Relaxed point defects in LaInF6 (P21/m)

Each is one defect in a periodic cell, named by the atoms that it adds and removes. Nearby atoms may have rearranged, and its site needn't be the most stable one. Unless it was free, the lattice is the bulk crystal's, which may come from another functional.

One interstitial H atom (F48HIn8La8, charge +1), loosely relaxed in r2SCAN:
65
Lattice="6.7714 0 6.9779 1.4852 8.1962 -6.9602 -1.4852 8.1962 6.9602" pbc="T T T"
F 3.105 9.184 -4.186
F 0.773 9.042 -2.676
F 0.735 5.208 -2.57
F 2.839 7.198 -2.304
In 2.741 5.125 -2.129
In 2.855 9.249 -2.079
F 4.795 9.226 -1.502
F 0.265 3.09 -0.838
F 0.217 11.224 -0.817
F 2.19 5.081 -0.108
F 2.136 9.281 -0.137
F 2.249 13.366 -0.112
F 6.101 7.081 0.168
F -0.171 1.004 0.836
La 1.283 15.37 1.199
La 1.218 3.095 1.3
La 1.126 7.177 1.304
La 1.212 11.297 1.326
F 3.432 7.156 1.538
F 3.52 3.091 1.693
F 3.521 11.325 1.665
In 5.37 7.165 2.101
In 5.518 11.301 2.138
F 5.435 9.221 2.182
F 5.386 5.15 2.52
F 7.525 11.216 2.581
F 5.351 13.327 2.59
F 1.614 5.124 2.707
F 7.461 7.407 2.702
F 1.657 9.228 2.691
F 1.612 13.407 2.722
H 7.505 8.208 3.486
F 5.141 7.292 4.199
F 5.165 11.174 4.243
F 5.143 3.073 4.273
F -0.742 9.266 4.348
F 5.11 15.407 4.292
F -0.742 5.071 4.415
F 1.405 11.286 4.424
F 1.409 7.193 4.483
F 1.396 3.079 4.555
In 1.263 5.147 4.807
In 1.255 9.241 4.789
F 3.264 5.171 5.246
F 3.251 13.298 5.302
F 3.225 9.247 5.359
La 5.624 1.048 5.693
La 5.555 5.133 5.669
La 5.561 13.317 5.654
La 5.483 9.247 5.794
F -1.212 7.187 6.072
F 6.938 7.22 6.146
F 0.75 9.209 6.828
F 4.573 3.178 7.074
F 4.533 7.181 7.117
F 4.534 11.296 7.095
F 6.498 5.135 7.815
F 6.558 13.385 7.804
F 6.479 9.23 7.884
F 2.049 7.178 8.601
In 4.025 11.281 9.136
In 4.021 7.173 9.155
F 3.874 9.23 9.396
F 6.029 11.346 9.534
F 6.013 7.146 9.609

One interstitial H atom (F48HIn8La8, charge -1), loosely relaxed in r2SCAN:
65
Lattice="6.7714 0 6.9779 1.4852 8.1962 -6.9602 -1.4852 8.1962 6.9602" pbc="T T T"
F 0.741 5.117 -2.617
F 0.741 9.242 -2.583
F 2.836 7.304 -2.374
In 2.752 5.206 -2.209
In 2.755 9.517 -2.166
F 4.753 9.259 -1.696
F 0.208 3.055 -0.89
F 2.737 11.393 -0.734
F 2.236 5.163 -0.164
F 2.195 8.972 -0.149
F 5.981 7.093 0.072
F -0.066 13.288 0.708
La 1.254 3.051 1.208
La 1.242 7.129 1.244
La 1.309 11.209 1.2
La 1.272 15.389 1.228
F 3.554 3.041 1.633
F 3.534 7.15 1.702
F 3.539 11.243 1.892
In 5.534 7.15 2.115
In 5.565 11.256 2.129
F 5.393 5.103 2.421
F 5.424 9.201 2.365
F 5.402 13.305 2.404
F 7.539 7.118 2.479
F 7.571 11.264 2.527
F 1.626 1.014 2.625
F 1.642 5.083 2.613
F 1.64 9.225 2.668
F 1.654 13.307 2.679
H 1.487 3.045 3.975
F 5.168 3.039 4.196
F 5.162 7.169 4.207
F 5.168 11.246 4.219
F -0.747 9.211 4.332
F -0.723 5.043 4.424
F 1.4 7.079 4.368
In 1.263 9.143 4.749
F 1.348 11.266 4.732
In 1.305 4.898 4.774
F 3.329 5.065 5.089
F 3.255 9.17 5.243
F 3.267 13.352 5.189
La 5.559 1.006 5.627
La 5.569 5.098 5.627
La 5.566 9.189 5.644
La 5.562 13.306 5.646
F 6.933 7.126 6.118
F 6.873 11.207 6.134
F 0.929 5.698 6.706
F 0.745 9.164 6.79
F 4.519 3.088 7.044
F 4.487 7.124 7.032
F 4.467 11.328 7.019
F 6.513 1.043 7.75
F 6.534 5.079 7.752
F 6.513 9.178 7.778
F 2.052 7.235 8.771
In 4.06 7.156 9.08
In 4.072 11.257 9.066
F 3.95 9.212 9.338
F 6.079 11.289 9.432
F 6.056 7.121 9.486
F 3.676 7.163 11.174
F 5.436 7.207 13.066

One interstitial H atom (F48HIn8La8, atomic moments summing to 0.7 μB), loosely relaxed in r2SCAN:
65
Lattice="6.7714 0 6.9779 1.4852 8.1962 -6.9602 -1.4852 8.1962 6.9602" pbc="T T T"
F 3.136 9.178 -4.227
F 0.733 9.067 -2.71
F 0.724 5.183 -2.581
F 2.841 7.192 -2.318
In 2.737 5.123 -2.131
In 2.861 9.264 -2.07
F 4.811 9.232 -1.439
F 0.282 3.078 -0.831
F 0.186 7.225 -0.849
F 0.224 11.229 -0.827
F 2.177 5.065 -0.103
F 2.105 9.295 -0.098
F 2.229 13.354 -0.11
F 6.144 7.091 0.106
F -0.182 1.004 0.854
La 1.281 15.373 1.223
La 1.22 3.095 1.31
La 1.131 7.189 1.283
La 1.212 11.295 1.317
F 3.415 7.159 1.47
F 3.517 3.066 1.662
F 3.515 11.334 1.651
In 5.375 7.146 2.086
In 5.522 11.3 2.142
F 5.427 9.231 2.205
F 5.335 5.117 2.604
F 7.54 11.248 2.595
F 5.338 13.33 2.61
F 1.619 5.15 2.682
F 7.516 7.367 2.739
F 1.645 9.228 2.684
F 1.625 13.397 2.707
H 7.506 8.21 3.498
F 5.134 3.043 4.304
F 5.12 7.292 4.252
F -0.76 9.263 4.339
F 5.148 11.19 4.263
F 5.122 15.405 4.298
F -0.759 5.084 4.404
F 1.423 11.284 4.4
F 1.433 3.104 4.473
F 1.423 7.201 4.467
In 1.256 5.155 4.799
In 1.238 9.245 4.789
F 3.256 5.191 5.293
F 3.255 13.294 5.315
F 3.208 9.263 5.383
La 5.551 5.132 5.648
La 5.622 1.033 5.715
La 5.558 13.318 5.662
La 5.477 9.247 5.776
F -1.168 7.188 6.075
F 0.739 9.21 6.832
F 4.591 3.19 7.07
F 4.543 7.192 7.111
F 4.545 11.293 7.091
F 6.486 5.147 7.799
F 6.548 13.381 7.81
F 6.448 9.23 7.879
F 2.059 7.154 8.578
In 4.027 11.274 9.145
In 4.032 7.171 9.152
F 3.854 9.221 9.418
F 6.045 11.333 9.543
F 6.028 7.145 9.611
